Relaxed point defects in Y2SiO5 (C2/c)

Each is one defect in a periodic cell, named by the atoms that it adds and removes. Nearby atoms may have rearranged, and its site needn't be the most stable one. Unless it was free, the lattice is the bulk crystal's, which may come from another functional.

One interstitial Y atom (O60Si12Y25, charge +2, atomic moments summing to 0.8 μB), loosely relaxed in r2SCAN:
97
Lattice="-5.5571 0 8.8217 -7.2155 10.1085 -0.0011 -7.2155 -10.1085 -0.0011" pbc="T T T"
Y -7.908 -1.835 0.225
Y -7.834 -8.509 0.284
Y -7.9 4.876 0.315
O -10.305 -6.234 0.552
O -3.36 -2.83 0.573
O -10.699 0.643 0.758
O -7.98 -4.034 0.913
O -8.034 9.411 0.912
O -7.531 2.733 1.124
O -6.795 -0.098 1.173
O -4.984 2.143 1.217
O -6.715 6.629 1.199
O -6.446 -6.935 1.272
Y -10.16 -4.159 1.408
Y -2.953 -0.782 1.431
Y -11.087 3.043 1.446
O -9.925 -1.837 1.474
O -5.17 -4.554 1.569
O -12.546 -1.094 1.6
O -2.5 1.457 1.577
Si -3.524 2.703 1.567
O -9.856 4.898 1.552
Si -11.029 -0.637 1.739
Si -10.883 6.178 1.708
Y -8.754 1.137 1.988
Si -6.29 -0.557 2.671
Si -6.306 6.143 2.687
O -11.977 -4.46 2.807
O -4.734 -0.905 2.842
Si -13.671 2.696 2.845
O -7.236 -1.876 2.945
O -14.638 1.408 2.893
Y -6.145 2.902 2.932
O -7.255 4.821 2.922
Y -7.024 -4.175 2.971
Y -14.319 -0.822 3.005
O -10.85 -6.919 3.134
O -10.513 -0.099 3.207
O -12.165 2.25 3.188
O -10.536 6.711 3.192
O -9.444 2.685 3.328
O -9.191 -4.024 3.451
O -9.221 9.435 3.511
O -6.706 0.732 3.618
O -13.902 -2.876 3.817
O -6.933 -6.248 3.853
Y -9.374 -8.489 4.119
Y -9.27 -1.795 4.129
Y -9.266 4.932 4.078
Y -10.731 -4.991 4.715
Y -10.729 8.403 4.717
Y -10.748 1.696 4.803
O -5.996 -3.882 4.949
O -13.306 -0.47 5.043
O -5.856 2.897 5.118
O -10.851 -9.514 5.342
O -10.844 -2.747 5.288
O -10.827 3.99 5.309
O -9.456 -6.65 5.517
O -9.366 -0.025 5.62
O -9.471 6.697 5.65
Y -12.968 -2.564 5.827
Y -5.76 0.747 5.83
O -8.037 -2.47 5.932
O -15.321 1.029 5.949
Y -12.957 4.163 5.858
O -8.015 4.258 5.918
O -12.718 -4.809 6.043
O -5.527 -1.492 5.965
Si -6.471 -2.831 6.097
O -12.739 1.892 6.075
Si -13.669 -6.146 6.19
Si -13.776 0.614 6.162
Si -9.095 -6.13 7.017
Si -16.299 -2.801 7.106
Si -9.019 0.608 7.084
O -9.99 1.934 7.119
O -10.002 -4.764 7.158
O -17.261 -1.477 7.248
O -14.726 -2.452 7.26
Y -9.797 -2.514 7.346
O -7.466 0.982 7.284
O -14.738 4.203 7.308
Y -9.794 4.199 7.332
Y -17.053 0.771 7.385
O -13.305 6.67 7.557
O -13.316 -6.671 7.691
O -13.485 0.06 7.675
O -11.952 -9.556 7.879
O -11.915 -2.759 7.885
O -11.912 3.961 7.861
O -16.981 2.948 8.091
O -9.54 -0.414 8.238
O -16.755 -3.855 8.262
Y -11.935 1.674 8.392
Y -11.994 -5.031 8.475
Y -12.086 8.372 8.516

One interstitial Si atom (O60Si13Y24, charge +4), loosely relaxed in r2SCAN:
97
Lattice="-5.5571 0 8.8217 -7.2155 10.1085 -0.0011 -7.2155 -10.1085 -0.0011" pbc="T T T"
Y -7.863 4.991 0.189
Y -7.96 -1.831 0.268
Y -7.886 -8.503 0.373
O -3.317 -2.807 0.527
O -8.161 2.535 0.577
O -3.365 3.863 0.572
O -7.991 -4.064 0.931
O -10.145 0.682 0.947
O -8.056 9.446 0.92
O -6.312 -6.94 1.261
O -6.699 6.742 1.258
Y -10.201 -4.198 1.447
Y -3.006 -0.742 1.435
O -5.289 2.224 1.433
Y -11.127 3.277 1.434
O -9.966 -1.904 1.489
O -12.451 -0.774 1.498
O -7.428 0.26 1.55
Si -8.724 1.356 1.51
O -5.045 -4.642 1.563
O -2.684 1.499 1.582
Si -3.748 2.733 1.666
O -9.743 4.985 1.66
Si -10.824 6.25 1.699
Si -10.901 -0.612 1.837
O -4.923 -0.775 2.667
Si -6.315 6.104 2.698
O -7.308 -1.929 2.822
Si -6.493 -0.53 2.833
O -14.598 1.393 2.825
Si -13.573 2.635 2.824
O -7.213 4.71 2.758
O -11.96 -4.281 2.903
O -9.005 2.105 2.93
Y -7.036 -4.214 2.985
Y -14.333 -0.891 2.962
O -12.029 2.232 3.122
Y -6.628 2.637 3.125
O -10.545 6.901 3.149
O -10.812 -6.84 3.197
O -10.577 -0.233 3.364
O -9.159 -4.065 3.484
O -9.241 9.506 3.494
O -14.054 3.801 3.83
O -14.159 -3.057 3.88
O -6.79 0.514 4.015
Y -9.331 -8.442 4.101
Y -9.108 5.356 4.12
Y -9.266 -1.842 4.179
Y -10.724 -5.032 4.726
Y -10.574 1.612 4.703
Y -10.778 8.53 4.711
O -5.951 -3.869 4.954
O -13.327 -0.55 4.973
O -5.921 2.878 5.138
O -10.62 3.99 5.069
O -10.839 -2.788 5.335
O -10.813 -9.467 5.385
O -9.438 -6.683 5.571
O -9.426 -0.116 5.739
Y -12.836 4.125 5.742
O -9.516 6.872 5.677
Y -12.963 -2.589 5.831
O -7.969 4.389 5.854
O -7.997 -2.485 5.976
O -5.484 -1.473 6.022
Y -5.739 0.772 5.998
O -15.22 1.025 5.971
O -12.599 1.824 5.965
O -12.659 -4.837 6.094
Si -6.427 -2.829 6.124
Si -13.676 0.563 6.108
Si -13.662 -6.126 6.211
Si -8.996 -6.089 7.015
O -9.932 1.986 7.07
O -9.971 -4.78 7.23
Si -16.292 -2.716 7.165
Si -9.062 0.591 7.158
O -14.639 4.343 7.172
Y -9.822 -2.478 7.344
O -14.706 -2.425 7.288
Y -9.725 4.227 7.289
O -17.203 -1.377 7.374
Y -16.997 0.833 7.354
O -7.5 0.877 7.407
O -13.273 -0.006 7.607
O -13.213 6.708 7.587
O -13.403 -6.672 7.721
O -11.871 3.935 7.808
O -11.937 -2.764 7.936
O -11.899 -9.449 7.961
O -16.735 -3.844 8.245
O -16.719 2.938 8.153
O -9.753 -0.314 8.33
Y -11.879 1.692 8.284
Y -12.02 -5.001 8.46
Y -12.037 8.468 8.534

One interstitial Si atom (O60Si13Y24, charge +3, atomic moments summing to 0.5 μB), loosely relaxed in r2SCAN:
97
Lattice="-5.5571 0 8.8217 -7.2155 10.1085 -0.0011 -7.2155 -10.1085 -0.0011" pbc="T T T"
Y -7.909 4.994 0.204
Y -7.888 -8.505 0.342
Y -7.878 -1.766 0.333
O -3.312 -2.829 0.582
O -8.295 2.611 0.563
O -3.344 3.882 0.587
O -7.972 -4.048 0.94
O -8.062 9.441 0.9
O -10.343 0.807 0.965
O -6.345 -6.93 1.261
O -6.723 6.727 1.264
Y -10.171 -4.15 1.429
O -5.302 2.256 1.419
Y -11.181 3.274 1.416
O -9.958 -1.83 1.476
O -12.482 -0.809 1.486
Y -3.003 -0.756 1.456
O -7.719 0.314 1.526
Si -8.876 1.435 1.506
O -5.049 -4.641 1.598
O -2.712 1.49 1.569
O -9.76 4.941 1.644
Si -3.752 2.748 1.669
Si -10.944 -0.576 1.837
Si -10.811 6.223 1.751
Si -6.236 -0.636 2.653
Si -6.306 6.093 2.7
O -7.243 -1.941 2.815
O -14.612 1.391 2.818
Si -13.615 2.653 2.827
O -7.2 4.698 2.78
O -11.942 -4.28 2.867
O -4.679 -1.056 2.944
O -9.123 2.212 2.93
Y -7.027 -4.193 2.988
Y -14.322 -0.908 2.952
O -12.071 2.275 3.145
Y -6.689 2.562 3.095
O -10.799 -6.843 3.202
O -10.471 6.783 3.222
O -10.639 -0.21 3.371
O -9.155 -4.011 3.472
O -9.185 9.492 3.513
O -6.556 0.474 3.83
O -14.108 3.807 3.838
O -14.108 -3.052 3.886
Y -9.334 -8.449 4.104
Y -9.218 -1.766 4.139
Y -9.09 5.272 4.146
Y -10.714 -4.991 4.7
Y -10.618 1.64 4.714
Y -10.687 8.49 4.758
O -5.955 -3.888 4.977
O -13.339 -0.541 4.963
O -5.973 2.843 5.117
O -10.643 3.971 5.123
O -10.808 -2.726 5.327
O -10.788 -9.469 5.397
O -9.448 -6.659 5.539
O -9.309 0.014 5.64
O -9.441 6.802 5.71
Y -12.868 4.115 5.758
Y -12.945 -2.57 5.859
Y -5.726 0.725 5.918
O -7.987 4.334 5.906
O -12.671 -4.843 6.045
O -7.98 -2.439 5.953
O -15.231 1.036 5.987
O -12.629 1.834 5.972
Si -6.423 -2.829 6.128
O -5.442 -1.505 6.062
Si -13.691 0.564 6.1
Si -13.658 -6.148 6.202
Si -9.023 -6.089 6.993
Si -9.015 0.623 7.121
O -9.992 1.953 7.141
O -9.983 -4.772 7.209
Si -16.254 -2.739 7.189
O -14.669 4.343 7.163
O -14.674 -2.45 7.342
O -7.466 0.993 7.345
Y -9.76 4.216 7.322
Y -9.783 -2.512 7.351
O -17.179 -1.397 7.35
Y -17.013 0.825 7.369
O -13.269 -0.024 7.581
O -13.266 6.705 7.604
O -13.354 -6.651 7.718
O -11.911 3.935 7.832
O -11.913 -9.47 7.939
O -11.909 -2.768 7.924
O -16.782 2.953 8.121
O -9.582 -0.398 8.25
O -16.76 -3.841 8.271
Y -11.975 1.701 8.331
Y -12.024 -4.978 8.457
Y -12.044 8.45 8.52

O in place of one Y atom (O61Si12Y23, charge +1, atomic moments summing to 1.7 μB), loosely relaxed in r2SCAN:
96
Lattice="-5.5571 0 8.8217 -7.2155 10.1085 -0.0011 -7.2155 -10.1085 -0.0011" pbc="T T T"
Y -7.949 -1.699 0.3
Y -7.918 5.001 0.275
Y -7.876 -8.402 0.379
O -3.204 3.836 0.422
O -10.436 0.43 0.511
O -3.231 -2.846 0.562
O -8.036 -3.976 0.921
O -7.996 2.724 0.89
O -8.088 9.455 1.004
O -6.694 -6.631 1.245
O -6.669 6.703 1.207
O -6.666 -0.005 1.272
Y -3.043 -0.756 1.381
O -5.229 -4.291 1.542
Y -10.147 -4.243 1.478
O -12.469 -0.971 1.541
O -2.703 1.488 1.495
O -5.214 2.389 1.496
Y -10.119 2.513 1.47
O -9.899 4.812 1.533
O -9.938 -1.942 1.614
Si -3.657 2.79 1.582
Si -10.893 -0.609 1.683
Si -10.869 6.133 1.658
O -14.305 1.437 2.627
Si -6.288 -0.612 2.733
Si -13.465 2.825 2.682
Si -6.324 6.162 2.698
O -11.886 2.484 2.849
O -7.234 4.804 2.818
O -11.955 -4.285 2.931
Y -7.021 -4.179 2.94
O -7.283 -1.906 2.871
O -4.726 -1.057 2.89
Y -6.977 2.531 2.93
O -10.627 -6.422 2.954
Y -14.146 -0.683 2.961
O -10.502 0.027 3.133
O -10.437 6.683 3.146
O -9.139 -3.998 3.535
O -9.098 2.715 3.513
O -14.013 -2.855 3.813
O -13.881 3.898 3.838
O -9.323 9.472 3.76
O -6.661 0.482 3.878
Y -9.306 -1.732 4.09
Y -9.229 4.949 4.076
O -9.764 -9.527 4.227
Y -10.708 1.744 4.706
Y -10.673 -5.013 4.794
Y -11.081 7.993 4.783
O -5.826 -3.671 4.97
O -13.193 -0.442 4.958
O -5.981 2.922 4.952
O -3.535 0.36 5.112
O -10.844 -2.712 5.327
O -10.822 4.012 5.271
O -9.442 0.017 5.648
O -9.564 6.633 5.736
O -9.733 -6.77 5.819
Y -12.956 4.175 5.84
Y -12.976 -2.523 5.863
O -8.079 -2.469 5.937
Y -5.879 0.904 5.946
O -8.002 4.349 5.925
O -12.703 -4.788 6.004
O -12.694 1.936 6.004
Si -13.656 -6.119 6.099
Si -6.517 -2.738 6.15
O -5.61 -1.358 6.07
Si -13.639 0.591 6.146
O -15.2 0.876 6.153
Si -16.339 -2.734 7.143
Si -9.104 0.642 7.112
Si -9.121 -6.117 7.174
O -14.779 -2.328 7.246
O -17.361 -1.442 7.178
O -10.043 1.979 7.18
O -14.755 4.359 7.219
O -10.03 -4.748 7.336
O -7.535 0.969 7.335
Y -9.816 4.295 7.307
Y -9.859 -2.513 7.37
Y -16.948 0.921 7.358
O -13.259 -6.751 7.551
O -13.112 -0.042 7.563
O -13.301 6.762 7.589
O -11.936 -9.436 7.838
O -11.977 -2.725 7.915
O -11.933 4.028 7.879
O -16.741 -3.778 8.327
O -9.599 -0.409 8.264
O -16.713 2.938 8.363
Y -12.051 -4.993 8.512
Y -12.009 1.729 8.482
Y -12.08 8.487 8.533

O in place of one Y atom (O61Si12Y23, charge +3), loosely relaxed in r2SCAN:
96
Lattice="-5.5571 0 8.8217 -7.2155 10.1085 -0.0011 -7.2155 -10.1085 -0.0011" pbc="T T T"
Y -8.254 -8.08 0.35
Y -7.955 5.004 0.293
Y -7.971 -1.671 0.377
O -3.073 3.703 0.458
O -3.201 -2.855 0.559
O -0.702 -0.472 0.574
O -10.197 0.396 0.724
O -8.012 -3.989 0.873
O -8.054 2.776 0.892
O -6.793 -6.626 1.268
Y -10.245 2.514 1.284
O -6.755 6.719 1.256
Y -10.133 -4.23 1.446
O -6.693 0.1 1.373
O -5.218 -4.324 1.506
O -12.434 -1.016 1.461
Y -3.053 -0.799 1.489
O -5.282 2.526 1.52
O -9.913 4.817 1.562
O -9.92 -1.997 1.67
Si -10.876 -0.651 1.737
O -2.805 1.436 1.688
Si -3.722 2.811 1.673
Si -10.869 6.142 1.669
O -14.526 1.471 2.742
Si -13.528 2.794 2.67
Si -6.302 6.118 2.714
O -11.945 -4.349 2.808
O -7.237 -1.924 2.823
Si -6.293 -0.587 2.799
O -11.982 2.381 2.782
Y -7 -4.201 2.92
Y -14.158 -0.799 2.934
O -7.254 4.786 2.877
O -4.703 -0.905 2.965
Y -7.072 2.481 2.956
O -10.457 -6.632 3.078
O -10.472 6.72 3.149
O -10.701 -0.149 3.285
O -9.212 2.65 3.441
O -9.134 -3.996 3.5
O -9.135 9.511 3.465
O -13.907 -2.859 3.82
O -14.008 3.798 3.862
Y -9.172 -8.242 3.96
O -6.747 0.423 4.004
Y -9.278 4.914 4.032
Y -9.255 -1.727 4.106
Y -10.727 -4.954 4.694
Y -10.765 1.696 4.66
Y -10.621 8.284 4.706
O -5.967 -3.782 4.908
O -5.91 2.809 4.947
O -13.502 -0.479 5.038
O -10.827 -2.724 5.321
O -10.85 3.96 5.28
O -9.434 -6.631 5.555
O -10.39 -9.295 5.749
O -9.55 -0.019 5.689
O -9.362 6.554 5.652
O -12.733 -4.827 5.949
Y -12.98 -2.576 5.878
Y -12.98 4.24 5.855
O -8.001 4.177 5.9
Si -13.631 -6.197 6.043
O -7.965 -2.32 5.97
O -5.399 -1.403 5.968
Y -5.872 0.803 6.012
O -15.375 1.152 5.996
O -12.863 1.928 5.954
Si -6.406 -2.726 6.072
Si -13.732 0.592 6.21
O -16.614 0.744 6.695
O -17.292 -1.597 7.021
Si -9.114 -6.119 7.075
Si -16.256 -2.853 7.095
Si -9.172 0.641 7.119
O -10.03 -4.744 7.158
O -7.622 1.113 7.249
O -10.165 1.936 7.213
O -14.722 -2.437 7.328
Y -9.822 4.182 7.299
O -14.755 4.307 7.282
Y -9.788 -2.481 7.356
O -13.165 -6.796 7.501
O -13.196 6.708 7.499
O -13.346 0.041 7.653
O -11.943 -2.694 7.92
O -11.951 4.012 7.885
O -16.925 3.04 8.241
O -16.815 -3.83 8.291
O -9.537 -0.404 8.314
O -12.551 -9.849 8.467
Y -11.97 -4.993 8.475
Y -12.074 1.764 8.547
Y -11.752 8.18 8.457

O in place of one Y atom (O61Si12Y23, charge -1), loosely relaxed in r2SCAN:
96
Lattice="-5.5571 0 8.8217 -7.2155 10.1085 -0.0011 -7.2155 -10.1085 -0.0011" pbc="T T T"
Y -7.984 -1.715 0.307
Y -7.916 5.015 0.287
Y -7.869 -8.417 0.355
O -3.236 3.846 0.352
O -10.468 0.403 0.488
O -3.245 -2.792 0.63
O -8.062 -3.986 0.94
O -7.968 2.715 0.88
O -8.093 9.493 0.99
O -6.675 -6.632 1.24
O -6.745 6.749 1.235
O -6.694 -0.019 1.267
O -2.672 1.514 1.369
Y -10.1 2.475 1.448
Y -10.204 -4.298 1.525
Y -3.057 -0.666 1.461
O -5.174 2.371 1.506
O -9.909 4.825 1.525
O -5.242 -4.282 1.569
O -9.968 -1.954 1.615
O -12.501 -0.966 1.597
Si -3.606 2.826 1.582
Si -10.92 -0.619 1.678
Si -10.881 6.151 1.688
O -14.295 1.443 2.632
Si -6.325 -0.623 2.732
Si -13.452 2.824 2.675
Si -6.349 6.223 2.725
O -11.869 2.501 2.84
O -7.215 4.818 2.816
O -10.494 -6.381 2.873
O -11.993 -4.125 2.95
O -7.338 -1.903 2.879
O -4.788 -1.114 2.883
Y -6.937 2.558 2.917
Y -7.04 -4.175 2.964
Y -14.271 -0.671 3.014
O -10.482 0.044 3.109
O -10.468 6.641 3.2
O -9.075 2.725 3.498
O -9.144 -3.991 3.568
O -9.352 9.378 3.705
O -13.877 3.887 3.834
O -14.138 -2.851 3.856
O -6.676 0.497 3.861
O -9.973 -9.524 4.023
Y -9.34 -1.753 4.103
Y -9.209 4.965 4.069
Y -10.7 -5.115 4.682
Y -10.677 1.75 4.694
Y -11.014 8.088 4.788
O -13.142 -0.451 4.943
O -5.93 2.932 4.941
O -5.889 -3.714 4.992
O -3.585 0.333 5.182
O -10.818 4.007 5.246
O -10.829 -2.735 5.373
O -9.463 0.008 5.638
O -9.721 -6.736 5.847
Y -12.956 -2.547 5.844
Y -12.956 4.168 5.838
O -9.582 6.603 5.78
Y -5.795 0.877 5.897
O -7.976 4.339 5.913
O -12.677 -4.796 6
O -8.083 -2.456 5.969
O -12.647 1.928 6
Si -13.629 -6.125 6.095
O -5.609 -1.379 6.07
Si -13.578 0.575 6.141
O -15.13 0.871 6.141
Si -6.52 -2.747 6.162
Si -9.082 0.639 7.094
Si -9.116 -6.112 7.207
Si -16.346 -2.745 7.171
O -14.777 -2.354 7.246
O -17.35 -1.454 7.22
Y -16.932 0.911 7.24
O -10.013 1.985 7.156
O -14.74 4.352 7.228
O -7.507 0.958 7.261
Y -9.815 4.317 7.283
Y -9.853 -2.521 7.416
O -13.243 -6.747 7.548
O -10.002 -4.753 7.476
O -13.046 -0.069 7.548
O -13.308 6.776 7.611
O -11.914 -9.441 7.834
O -11.991 -2.733 7.931
O -11.926 4.033 7.881
O -9.589 -0.388 8.259
O -16.749 -3.779 8.359
O -16.668 2.887 8.356
Y -12.054 -4.979 8.524
Y -11.952 1.711 8.493
Y -12.08 8.513 8.565

O in place of one Y atom (O61Si12Y23, charge -3), loosely relaxed in r2SCAN:
96
Lattice="-5.5571 0 8.8217 -7.2155 10.1085 -0.0011 -7.2155 -10.1085 -0.0011" pbc="T T T"
Y -7.967 -8.453 0.305
Y -8.051 -1.635 0.328
Y -7.908 5.063 0.321
O -3.218 3.755 0.501
O -3.236 -2.905 0.579
O -10.048 0.354 0.756
O -8.002 -4.045 0.923
O -8.003 2.772 0.902
O -8.073 9.441 0.997
O -6.76 -6.723 1.283
O -6.698 0.011 1.275
Y -10.194 2.495 1.274
O -6.654 6.735 1.27
Y -10.11 -4.32 1.497
O -12.421 -0.87 1.512
O -5.202 -4.387 1.584
Y -2.959 -0.828 1.567
O -2.721 1.407 1.589
O -5.221 2.414 1.615
O -9.856 4.828 1.632
O -9.987 -2.055 1.679
Si -10.837 -0.639 1.748
Si -3.637 2.75 1.719
Si -10.86 6.128 1.728
Si -6.334 -0.652 2.731
Si -13.509 2.749 2.703
Si -6.27 6.137 2.734
O -7.358 -1.942 2.795
O -4.824 -1.201 2.826
O -14.493 1.447 2.849
O -11.942 2.341 2.796
O -11.926 -4.36 2.887
O -7.237 4.808 2.864
Y -7.001 -4.198 2.96
Y -14.225 -0.812 2.968
Y -7.033 2.496 2.979
O -10.34 -6.624 3.082
O -10.472 6.714 3.199
O -10.571 -0.133 3.286
O -9.176 2.682 3.455
O -9.111 -4.014 3.568
O -9.117 9.41 3.588
O -13.908 -2.89 3.876
O -6.819 0.404 3.876
O -13.889 3.823 3.87
Y -9.269 -1.746 4.147
Y -9.265 4.97 4.082
Y -9.211 -8.428 4.29
O -4.087 0.876 4.273
Y -10.711 1.684 4.67
Y -10.697 -4.976 4.754
Y -10.671 8.44 4.806
O -6.053 -3.847 5.012
O -13.161 -0.441 4.975
O -5.996 2.944 4.963
O -10.836 -2.707 5.344
O -10.833 3.996 5.296
O -10.64 -9.59 5.591
O -9.521 -6.647 5.686
O -9.545 -0.011 5.73
O -9.386 6.639 5.651
Y -12.957 -2.496 5.916
O -5.524 -1.415 5.929
Y -5.639 0.874 5.921
O -15.085 1.163 5.887
Y -12.966 4.17 5.898
O -8.026 4.293 5.944
O -12.724 -4.772 6.001
O -8.036 -2.368 6.006
O -12.571 1.933 6.034
Si -13.666 -6.116 6.116
Si -6.467 -2.737 6.138
Si -13.615 0.649 6.11
Si -16.296 -2.82 7.125
Si -9.142 -6.089 7.171
O -10.037 -4.683 7.159
O -17.394 -1.643 7.169
Si -9.089 0.635 7.158
O -7.544 1.063 7.221
O -14.755 -2.336 7.285
O -10.064 1.945 7.295
Y -9.791 4.192 7.347
O -14.761 4.335 7.324
Y -9.841 -2.462 7.406
O -13.254 -6.691 7.581
O -13.197 0.013 7.563
O -13.265 6.813 7.607
O -11.925 4.053 7.922
O -12.156 -9.501 7.953
O -11.964 -2.678 7.973
O -16.608 -3.922 8.288
O -9.482 -0.419 8.337
O -16.956 3.241 8.439
Y -11.949 -5.063 8.541
Y -12.03 1.729 8.544
Y -11.981 8.627 8.491

O in place of one Y atom (O61Si12Y23, charge -5), loosely relaxed in r2SCAN:
96
Lattice="-5.5571 0 8.8217 -7.2155 10.1085 -0.0011 -7.2155 -10.1085 -0.0011" pbc="T T T"
Y -7.92 -8.447 0.293
Y -8.019 -1.771 0.273
Y -7.984 5.117 0.33
O -3.304 3.805 0.358
O -10.548 0.344 0.472
O -3.261 -2.906 0.654
O -8.115 -4.013 0.94
O -8.06 9.563 0.867
O -8.01 2.871 0.983
O -6.724 -6.636 1.167
O -6.873 0.013 1.214
Y -10.129 2.414 1.343
O -6.766 6.76 1.291
Y -2.965 -0.734 1.424
O -2.769 1.482 1.39
Y -10.243 -4.346 1.511
O -5.332 -4.336 1.481
O -5.29 2.413 1.516
O -10.016 -2.023 1.569
Si -3.704 2.787 1.593
O -9.983 4.791 1.581
O -12.531 -0.999 1.685
Si -10.956 -0.671 1.667
Si -10.988 6.094 1.735
O -14.395 1.48 2.564
Si -13.493 2.808 2.584
Si -6.37 -0.559 2.671
O -11.917 2.441 2.717
O -7.332 -1.893 2.849
O -4.819 -0.987 2.751
Si -6.365 6.274 2.795
O -10.54 -6.397 2.868
O -12.011 -4.187 2.933
O -7.309 4.916 2.944
Y -7.05 -4.18 2.965
O -10.382 -0.006 3.048
Y -7.021 2.626 2.97
Y -14.418 -0.585 3.251
O -10.781 6.518 3.283
O -9.258 8.927 3.283
O -9.186 2.694 3.481
O -9.166 -4.005 3.566
O -6.725 0.54 3.814
O -13.871 3.869 3.76
O -13.982 -2.762 3.938
Y -9.318 -1.747 4.123
Y -9.395 4.931 4.078
Y -10.864 1.589 4.626
Y -10.736 -5.106 4.704
Y -10.728 8.463 4.702
O -12.777 -0.246 4.822
O -5.917 3.004 4.929
O -6.153 -3.868 5.055
O -10.843 -9.63 5.298
O -10.937 3.962 5.279
O -10.805 -2.748 5.379
O -15.113 0.082 5.467
O -9.478 0.039 5.582
O -9.483 -6.705 5.736
O -9.573 6.634 5.715
Y -12.898 -2.299 5.882
O -5.576 -1.415 5.913
Y -5.618 0.867 5.858
O -12.677 1.94 5.879
Y -13.096 4.109 5.855
O -8.066 4.29 5.904
O -12.763 -4.729 5.995
O -8.087 -2.368 6.015
Si -13.695 -6.079 6.07
Si -13.689 0.591 6.138
Si -6.513 -2.726 6.161
Y -16.684 0.875 6.996
Si -16.35 -2.815 7.143
Si -9.112 0.628 7.065
Si -9.128 -6.097 7.187
O -17.257 -1.457 7.231
O -7.548 1.017 7.201
O -10.145 1.903 7.217
O -10.132 -4.8 7.317
O -14.767 -2.509 7.291
O -12.921 -0.385 7.306
Y -9.918 4.2 7.284
O -14.814 4.544 7.338
Y -9.835 -2.576 7.437
O -14.472 1.522 7.39
O -13.306 -6.706 7.52
O -13.298 6.895 7.653
O -11.891 -9.418 7.891
O -12.051 4.048 7.878
O -11.957 -2.78 7.991
O -9.522 -0.494 8.176
O -16.814 -3.862 8.308
O -16.779 2.922 8.302
Y -12.315 1.721 8.404
Y -12.128 -4.99 8.474
Y -12.014 8.61 8.609

O in place of one Y atom (O61Si12Y23, charge -2, atomic moments summing to 0.9 μB), loosely relaxed in r2SCAN:
96
Lattice="-5.5571 0 8.8217 -7.2155 10.1085 -0.0011 -7.2155 -10.1085 -0.0011" pbc="T T T"
Y -7.956 -1.733 0.315
Y -7.905 5.028 0.3
Y -7.84 -8.457 0.35
O -3.301 3.909 0.365
O -10.483 0.433 0.501
O -3.269 -2.783 0.7
O -8.069 -4.01 0.925
O -7.963 2.706 0.884
O -8.047 9.507 0.873
O -6.673 -6.668 1.244
O -6.704 -0.015 1.277
O -2.65 1.56 1.321
O -6.76 6.762 1.276
Y -10.2 -4.262 1.512
O -5.267 -4.327 1.528
Y -2.982 -0.639 1.517
O -5.163 2.375 1.517
Y -10.092 2.489 1.457
O -9.896 4.833 1.524
O -9.931 -1.936 1.603
O -12.472 -1.01 1.577
Si -3.598 2.85 1.586
Si -10.91 -0.615 1.68
Si -10.916 6.127 1.715
O -14.266 1.377 2.609
Si -6.317 -0.646 2.728
Si -13.452 2.765 2.67
Si -6.335 6.192 2.743
O -11.859 2.48 2.837
O -7.205 4.788 2.811
O -10.457 -6.361 2.869
O -11.974 -4.157 2.926
O -7.311 -1.943 2.851
O -4.775 -1.088 2.875
Y -6.932 2.53 2.916
Y -7.037 -4.235 2.959
Y -14.355 -0.767 3.001
O -10.468 0.032 3.119
O -10.635 6.499 3.278
O -9.222 9.046 3.439
O -9.069 2.72 3.506
O -9.133 -3.966 3.566
O -13.887 3.821 3.832
O -14.08 -2.93 3.919
O -6.734 0.452 3.858
O -10.38 -8.982 4.055
Y -9.302 -1.736 4.13
Y -9.217 4.96 4.073
Y -10.674 -5.102 4.672
Y -10.68 1.748 4.698
Y -10.763 8.248 4.675
O -13.183 -0.492 4.949
O -6.066 -3.847 5.015
O -5.965 2.88 4.96
O -10.877 -9.541 5.193
O -10.825 3.996 5.259
O -10.802 -2.725 5.384
O -9.474 0.038 5.653
Y -12.983 4.133 5.838
O -9.544 6.595 5.782
O -9.698 -6.704 5.875
Y -12.931 -2.56 5.858
Y -5.859 0.796 5.9
O -7.977 4.334 5.93
O -12.656 -4.835 5.995
O -8.053 -2.357 6.022
O -5.518 -1.445 5.984
O -12.636 1.89 6
Si -13.633 -6.153 6.103
Si -13.586 0.548 6.14
Si -6.495 -2.76 6.151
O -15.129 0.891 6.155
Si -16.328 -2.713 7.149
O -17.273 -1.376 7.114
Si -9.107 0.654 7.122
Si -9.108 -6.073 7.236
Y -16.944 0.987 7.23
O -10.016 2.016 7.171
O -14.749 -2.384 7.267
O -7.53 0.954 7.281
O -14.732 4.362 7.27
Y -9.838 4.358 7.281
O -9.989 -4.718 7.491
Y -9.83 -2.495 7.454
O -13.252 -6.75 7.567
O -13.056 -0.08 7.559
O -13.288 6.794 7.622
O -11.902 -9.457 7.806
O -11.971 -2.749 7.941
O -11.934 4.039 7.883
O -9.636 -0.367 8.275
O -16.816 -3.689 8.359
O -16.693 2.934 8.383
Y -12.056 -5.001 8.527
Y -11.939 1.704 8.497
Y -12.018 8.505 8.545
